Relaxed structures: Fm-3m CaF2(110) on Pm-3m K3OI(100)

4 cells of CaF2(110) on 3 of K3OI(100), with [1-10] along [011]; the film is strained by +2.8% and −3.1% in the plane and +0.8% along its normal. The learned potential PET-MAD placed the film on the substrate, for up to three pairs of terminations. DFT then relaxed up to 6 Å on each side of the interface, with the rest of the substrate held and the rest of the film rigid, and the same atoms of each slab alone.

The interface (40 Ca, 80 F, 12 I, 36 K and 12 O atoms), relaxed in r2SCAN+rVV10:
180
Lattice="5.2581 5.2581 0 -10.5163 5.2581 0 0 0 51.84" pbc="T T F"
K -2.627 2.629 6.747
K -7.885 7.887 6.747
K -2.626 7.887 6.747
I -0.005 0.002 6.838
I -5.263 5.26 6.838
I -0.005 5.26 6.838
K -5.247 2.636 9.332
O -2.624 2.631 9.274
K 0.012 2.636 9.332
K -7.893 5.259 9.336
K -2.634 5.259 9.336
K 2.624 5.259 9.336
O -7.883 7.889 9.274
K -5.247 7.894 9.332
O -2.624 7.889 9.274
I 0 0 11.93
K -2.629 2.629 11.93
K 2.629 2.629 11.93
I -5.258 5.258 11.93
I 0 5.258 11.93
K -2.629 7.887 11.93
K -5.258 2.629 14.559
O -2.629 2.629 14.559
K 0 2.629 14.559
O 2.629 2.629 14.559
K -7.887 5.258 14.559
K -2.629 5.258 14.559
K 2.629 5.258 14.559
K -5.258 7.887 14.559
O -2.629 7.887 14.559
I 0 0 17.188
K -2.629 2.629 17.188
K 2.629 2.629 17.188
I -5.258 5.258 17.188
I 0 5.258 17.188
K -2.629 7.887 17.188
K -5.258 2.629 19.817
O -2.629 2.629 19.817
K 0 2.629 19.817
O 2.629 2.629 19.817
K -7.887 5.258 19.817
K -2.629 5.258 19.817
K 2.629 5.258 19.817
K -5.258 7.887 19.817
O -2.629 7.887 19.817
K -2.621 7.897 22.296
I -5.25 5.267 22.356
I -0.04 0.056 22.544
I 0.057 5.218 22.545
K -2.603 2.62 22.563
K 2.62 2.655 22.563
O -2.612 7.904 24.718
K -5.386 2.752 24.988
K -7.763 5.129 24.988
K -2.724 5.419 24.988
K -5.097 7.795 24.987
O -2.758 2.791 25.328
O -7.723 7.757 25.328
K 0.017 2.644 25.468
K 2.647 5.273 25.468
Ca -3.101 3.142 27.493
Ca -7.371 7.412 27.492
F 0.843 1.535 27.615
F -5.478 2.905 27.568
F -0.797 3.761 27.613
F 3.765 4.457 27.612
F -7.606 5.035 27.568
F -2.863 5.519 27.568
F 1.54 6.097 27.616
F -4.993 7.648 27.567
Ca -0.666 5.966 27.97
Ca -4.546 9.845 27.969
F -2.245 2.288 29.483
F 2.292 3.009 29.482
Ca -6.506 4.006 29.464
F -4.222 4.264 29.529
F -6.248 6.29 29.529
Ca -3.964 6.548 29.463
Ca 0.024 2.648 29.559
Ca 2.653 5.277 29.559
F -1.658 6.958 29.639
F -3.554 8.854 29.639
F -0.282 0.323 29.709
F 0.328 4.971 29.71
F 1.024 1.693 31.497
F -5.572 2.999 31.485
Ca -3.274 3.317 31.473
F -0.976 3.604 31.497
F 3.609 4.278 31.497
F -7.513 4.94 31.485
F -2.956 5.615 31.484
F 1.697 6.277 31.497
Ca -7.194 7.238 31.473
F -4.896 7.556 31.485
Ca -0.648 5.95 31.568
Ca -4.562 9.864 31.568
F -0.292 0.337 33.425
F -2.289 2.333 33.426
Ca 0.024 2.648 33.427
F 2.337 2.966 33.425
Ca -6.549 3.963 33.427
F -4.236 4.28 33.425
F 0.341 4.962 33.426
Ca 2.653 5.277 33.427
F -6.232 6.276 33.426
Ca -3.92 6.592 33.427
F -1.607 6.909 33.425
F -3.603 8.905 33.426
F 0.998 1.675 35.36
F -5.575 2.99 35.36
Ca -3.262 3.306 35.361
F -0.95 3.623 35.36
F 3.627 4.305 35.36
F -7.522 4.938 35.36
F -2.946 5.619 35.36
Ca -0.633 5.935 35.361
F 1.679 6.252 35.36
Ca -7.206 7.249 35.361
F -4.893 7.566 35.36
Ca -4.577 9.878 35.361
F -0.292 0.337 37.294
F -2.289 2.333 37.294
Ca 0.024 2.648 37.295
F 2.337 2.966 37.294
Ca -6.549 3.963 37.295
F -4.236 4.28 37.294
F 0.341 4.962 37.294
Ca 2.653 5.277 37.295
F -6.232 6.276 37.294
Ca -3.92 6.592 37.295
F -1.607 6.909 37.294
F -3.603 8.905 37.294
F 0.998 1.675 39.228
F -5.575 2.99 39.228
Ca -3.262 3.306 39.229
F -0.95 3.623 39.228
F 3.627 4.305 39.228
F -7.522 4.938 39.228
F -2.946 5.619 39.228
Ca -0.633 5.935 39.229
F 1.679 6.252 39.228
Ca -7.206 7.249 39.229
F -4.893 7.566 39.228
Ca -4.577 9.878 39.229
Ca 0.025 2.647 41.138
Ca -6.548 3.962 41.138
Ca 2.654 5.276 41.138
Ca -3.918 6.591 41.138
F -0.289 0.334 41.171
F -2.287 2.332 41.171
F 2.34 2.963 41.171
F -4.233 4.278 41.171
F 0.343 4.961 41.171
F -6.23 6.276 41.171
F -1.604 6.907 41.171
F -3.601 8.905 41.171
F 1.007 1.67 43.069
F -5.566 2.984 43.069
F -0.954 3.63 43.072
F 3.636 4.299 43.069
F -7.527 4.945 43.072
F -2.937 5.613 43.069
F 1.675 6.259 43.072
F -4.898 7.574 43.072
Ca -3.26 3.305 43.187
Ca -0.631 5.934 43.187
Ca -7.203 7.249 43.187
Ca -4.574 9.878 43.187
Ca 0.03 2.648 44.849
Ca -6.543 3.962 44.849
Ca 2.659 5.277 44.849
Ca -3.914 6.591 44.849
F -0.348 0.397 45.051
F -2.219 2.269 45.052
F 2.281 3.026 45.051
F -4.292 4.341 45.051
F 0.41 4.898 45.052
F -6.162 6.213 45.052
F -1.663 6.97 45.051
F -3.533 8.842 45.052

The strained slab of Fm-3m CaF2(110) alone (40 Ca and 80 F atoms), relaxed in r2SCAN+rVV10:
120
Lattice="5.2581 5.2581 0 -10.5163 5.2581 0 0 0 30.72" pbc="T T F"
F 1.07 1.623 6.656
F -5.502 2.938 6.655
F -0.995 3.689 6.656
F 3.7 4.253 6.656
F -7.569 5.004 6.655
F -2.873 5.567 6.655
F 1.633 6.318 6.655
F -4.94 7.633 6.655
Ca -3.249 3.314 6.842
Ca -0.62 5.943 6.842
Ca -7.193 7.258 6.842
Ca -4.564 9.887 6.842
Ca 0.036 2.657 8.514
Ca -6.536 3.971 8.512
Ca 2.665 5.286 8.514
Ca -3.907 6.6 8.512
F -0.287 0.351 8.624
F -2.269 2.333 8.625
F 2.342 2.981 8.624
F -4.231 4.295 8.624
F 0.36 4.963 8.625
F -6.213 6.277 8.624
F -1.602 6.924 8.624
F -3.584 8.906 8.624
F 1.009 1.683 10.523
F -5.564 2.998 10.523
F -0.939 3.631 10.523
F 3.638 4.312 10.523
F -7.512 4.946 10.523
F -2.935 5.627 10.523
F 1.69 6.26 10.523
F -4.883 7.575 10.523
Ca -3.252 3.314 10.559
Ca -0.623 5.944 10.559
Ca -7.195 7.258 10.559
Ca -4.566 9.887 10.559
F -0.283 0.345 12.459
F -2.279 2.341 12.46
Ca 0.033 2.657 12.46
F 2.346 2.974 12.459
Ca -6.54 3.971 12.46
F -4.227 4.289 12.459
F 0.35 4.97 12.46
Ca 2.662 5.286 12.46
F -6.223 6.285 12.46
Ca -3.91 6.601 12.46
F -1.598 6.918 12.459
F -3.594 8.914 12.46
F 1.007 1.684 14.394
F -5.566 2.998 14.394
Ca -3.253 3.314 14.395
F -0.94 3.631 14.394
F 3.636 4.313 14.394
F -7.513 4.946 14.394
F -2.937 5.628 14.394
Ca -0.624 5.943 14.395
F 1.689 6.261 14.394
Ca -7.197 7.258 14.395
F -4.884 7.575 14.394
Ca -4.568 9.887 14.395
F -0.283 0.345 16.328
F -2.279 2.341 16.328
Ca 0.033 2.657 16.329
F 2.346 2.974 16.328
Ca -6.54 3.971 16.329
F -4.227 4.289 16.328
F 0.35 4.97 16.328
Ca 2.662 5.286 16.329
F -6.223 6.285 16.328
Ca -3.91 6.601 16.329
F -1.598 6.918 16.328
F -3.594 8.914 16.328
F 1.007 1.684 18.262
F -5.566 2.998 18.262
Ca -3.253 3.314 18.263
F -0.94 3.631 18.262
F 3.636 4.313 18.262
F -7.513 4.946 18.262
F -2.937 5.628 18.262
Ca -0.624 5.943 18.263
F 1.689 6.261 18.262
Ca -7.197 7.258 18.263
F -4.884 7.575 18.262
Ca -4.568 9.887 18.263
F -0.28 0.343 20.205
F -2.277 2.341 20.205
Ca 0.034 2.656 20.171
F 2.349 2.972 20.205
Ca -6.538 3.97 20.171
F -4.224 4.286 20.205
F 0.352 4.97 20.205
Ca 2.663 5.285 20.171
F -6.221 6.284 20.205
Ca -3.909 6.599 20.171
F -1.595 6.915 20.205
F -3.592 8.913 20.205
F 1.016 1.678 22.103
F -5.556 2.993 22.103
F -0.945 3.639 22.106
F 3.645 4.307 22.103
F -7.518 4.953 22.106
F -2.927 5.622 22.103
F 1.684 6.268 22.106
F -4.888 7.582 22.106
Ca -3.251 3.314 22.221
Ca -0.621 5.943 22.221
Ca -7.194 7.257 22.221
Ca -4.565 9.886 22.221
Ca 0.039 2.656 23.883
Ca -6.533 3.971 23.883
Ca 2.668 5.285 23.883
Ca -3.904 6.6 23.883
F -0.339 0.406 24.085
F -2.21 2.278 24.086
F 2.29 3.035 24.085
F -4.282 4.349 24.085
F 0.419 4.907 24.086
F -6.153 6.221 24.086
F -1.653 6.978 24.085
F -3.524 8.85 24.086

The interface (40 Ca, 80 F, 12 I, 36 K and 12 O atoms), relaxed in r2SCAN+rVV10:
180
Lattice="5.2581 5.2581 0 -10.5163 5.2581 0 0 0 51.84" pbc="T T F"
K -5.253 2.63 6.536
K 0.005 2.63 6.536
K -7.885 5.262 6.532
K -2.627 5.262 6.532
K 2.631 5.262 6.532
K -5.253 7.888 6.536
O -2.63 2.628 6.668
O 2.628 2.628 6.668
O -2.63 7.886 6.668
K -2.636 2.627 9.243
K 2.623 2.627 9.243
I -5.26 5.254 9.175
I -0.002 5.254 9.175
K -2.636 7.885 9.243
I -5.26 10.512 9.175
K -5.258 2.629 11.852
O -2.629 2.629 11.852
K 0 2.629 11.852
O 2.629 2.629 11.852
K -7.887 5.258 11.852
K -2.629 5.258 11.852
K 2.629 5.258 11.852
K -5.258 7.887 11.852
O -2.629 7.887 11.852
I 0 0 14.482
K -2.629 2.629 14.482
K 2.629 2.629 14.482
I -5.258 5.258 14.482
I 0 5.258 14.482
K -2.629 7.887 14.482
K -5.258 2.629 17.111
O -2.629 2.629 17.111
K 0 2.629 17.111
O 2.629 2.629 17.111
K -7.887 5.258 17.111
K -2.629 5.258 17.111
K 2.629 5.258 17.111
K -5.258 7.887 17.111
O -2.629 7.887 17.111
I 0 0 19.74
K -2.629 2.629 19.74
K 2.629 2.629 19.74
I -5.258 5.258 19.74
I 0 5.258 19.74
K -2.629 7.887 19.74
K 0.012 2.63 22.266
K 2.628 5.271 22.265
O -2.597 2.618 22.382
K -5.262 2.659 22.388
O 2.618 2.662 22.383
K -7.856 5.255 22.387
K -2.673 5.285 22.394
K -5.231 7.842 22.393
O -2.617 7.901 22.44
I -0.075 5.28 24.804
I -5.238 10.444 24.802
K -2.424 2.569 24.877
K 2.57 2.835 24.874
I -5.279 5.232 24.881
K -2.536 7.987 25.131
F -1.824 2.911 27.646
F 2.881 3.466 27.648
F -8.325 4.219 27.746
F -1.072 7.479 27.74
F -3.603 4.849 27.93
Ca -1.353 5.188 27.943
F -5.7 6.942 27.924
Ca -5.358 9.193 27.943
F 0.354 0.922 27.983
Ca -4.076 2.624 28.04
F 0.89 5.646 27.986
Ca -7.926 6.473 28.044
Ca -0.726 1.917 29.707
Ca 1.886 4.564 29.707
Ca -4.655 5.893 29.708
Ca -2.061 8.487 29.688
F -3.009 1.669 29.817
F 1.636 2.281 29.818
F -5.038 3.566 29.813
F -0.44 4.181 29.76
F 4.151 4.849 29.76
F -6.981 5.511 29.815
F -2.324 6.206 29.789
F -4.343 8.221 29.789
F 0.239 0.952 31.669
Ca -4.015 2.594 31.733
F -1.696 2.912 31.724
F 2.881 3.594 31.724
F -8.279 4.221 31.71
F -3.695 4.904 31.689
Ca -1.387 5.217 31.716
F 0.921 5.529 31.668
Ca -7.954 6.533 31.734
F -5.643 6.853 31.69
F -1.069 7.527 31.71
Ca -5.331 9.16 31.717
F -3.041 1.617 33.63
Ca -0.729 1.932 33.63
F 1.584 2.249 33.629
F -4.988 3.564 33.629
F -0.412 4.246 33.63
Ca 1.9 4.561 33.63
F 4.213 4.879 33.629
F -6.985 5.56 33.63
Ca -4.672 5.876 33.63
F -2.359 6.193 33.629
F -4.356 8.189 33.63
Ca -2.043 8.505 33.63
F 0.245 0.959 35.564
Ca -4.015 2.59 35.565
F -1.702 2.907 35.563
F 2.874 3.588 35.564
F -8.275 4.221 35.563
F -3.698 4.903 35.564
Ca -1.386 5.219 35.565
F 0.927 5.536 35.563
Ca -7.959 6.533 35.565
F -5.646 6.85 35.563
F -1.069 7.532 35.564
Ca -5.33 9.162 35.565
F -3.041 1.617 37.498
Ca -0.729 1.932 37.499
F 1.584 2.249 37.498
F -4.988 3.564 37.498
F -0.412 4.246 37.498
Ca 1.9 4.561 37.499
F 4.213 4.879 37.498
F -6.985 5.56 37.498
Ca -4.672 5.876 37.499
F -2.359 6.193 37.498
F -4.356 8.189 37.498
Ca -2.043 8.505 37.499
F 0.245 0.959 39.432
Ca -4.015 2.59 39.433
F -1.702 2.907 39.432
F 2.874 3.588 39.432
F -8.275 4.221 39.432
F -3.698 4.903 39.432
Ca -1.386 5.219 39.433
F 0.927 5.536 39.432
Ca -7.959 6.533 39.433
F -5.646 6.85 39.432
F -1.069 7.532 39.432
Ca -5.33 9.162 39.433
Ca -0.727 1.931 41.341
Ca 1.902 4.56 41.341
Ca -4.671 5.875 41.341
Ca -2.042 8.504 41.341
F -3.039 1.616 41.375
F 1.587 2.247 41.375
F -4.986 3.562 41.375
F -0.41 4.245 41.375
F 4.216 4.876 41.375
F -6.983 5.56 41.375
F -2.356 6.191 41.375
F -4.354 8.189 41.375
F 0.255 0.954 43.273
F -1.707 2.914 43.276
F 2.884 3.583 43.273
F -8.279 4.229 43.276
F -3.689 4.897 43.273
F 0.922 5.543 43.276
F -5.65 6.858 43.276
F -1.06 7.526 43.273
Ca -4.012 2.589 43.391
Ca -1.383 5.218 43.391
Ca -7.956 6.533 43.391
Ca -5.327 9.162 43.391
Ca -0.722 1.932 45.053
Ca 1.907 4.561 45.053
Ca -4.666 5.875 45.053
Ca -2.037 8.504 45.053
F -2.971 1.553 45.256
F 1.528 2.31 45.255
F -5.044 3.625 45.255
F -0.342 4.182 45.256
F 4.158 4.939 45.255
F -6.915 5.497 45.256
F -2.415 6.254 45.255
F -4.286 8.126 45.256
